Relaxed crystal structures

Mn5Ni8Sn3 (R-3m), relaxed in r2SCAN+rVV10:
{"group": "R-3m", "cell": {"a": 4.2, "c": 41.487}, "sites": [["Mn", "3a", 0, 0, 0], ["Mn", "6c", 0, 0, 0.1246], ["Mn", "6c", 0, 0, 0.3738], ["Ni", "6c", 0, 0, 0.0598], ["Ni", "6c", 0, 0, 0.1878], ["Ni", "6c", 0, 0, 0.314], ["Ni", "6c", 0, 0, 0.4374], ["Sn", "3b", 0, 0, 0.5], ["Sn", "6c", 0, 0, 0.2506]]}

Fe6Co (R-3m), relaxed in r2SCAN+rVV10:
{"group": "R-3m", "cell": {"a": 4.009, "c": 17.221}, "sites": [["Fe", "6c", 0, 0, 0.1415], ["Fe", "6c", 0, 0, 0.2867], ["Fe", "6c", 0, 0, 0.4298], ["Co", "3a", 0, 0, 0]]}

Mn2TiTe4 (C2/m), relaxed in r2SCAN+rVV10:
{"group": "C2/m", "cell": {"a": 14.312, "b": 3.985, "c": 7.098, "beta": 118}, "sites": [["Mn", "4i", 0.2617, 0, 0.2892], ["Ti", "2a", 0, 0, 0], ["Te", "4i", 0.1113, 0, 0.4428], ["Te", "4i", 0.367, 0, 0.0279]]}

Fe7Al (I4/mmm), relaxed in r2SCAN+rVV10:
{"group": "I4/mmm", "cell": {"a": 4.055, "c": 11.429}, "sites": [["Fe", "2a", 0, 0, 0], ["Fe", "4e", 0, 0, 0.2522], ["Fe", "8g", 0, 0.5, 0.1286], ["Al", "2b", 0, 0, 0.5]]}

U2NiSb4 (P-4m2), relaxed in r2SCAN+rVV10:
{"group": "P-4m2", "cell": {"a": 4.322, "c": 9.233}, "sites": [["U", "2g", 0, 0.5, 0.232], ["Ni", "1a", 0, 0, 0], ["Sb", "1c", 0.5, 0.5, 0.5], ["Sb", "1d", 0, 0, 0.5], ["Sb", "2g", 0, 0.5, 0.8615]]}
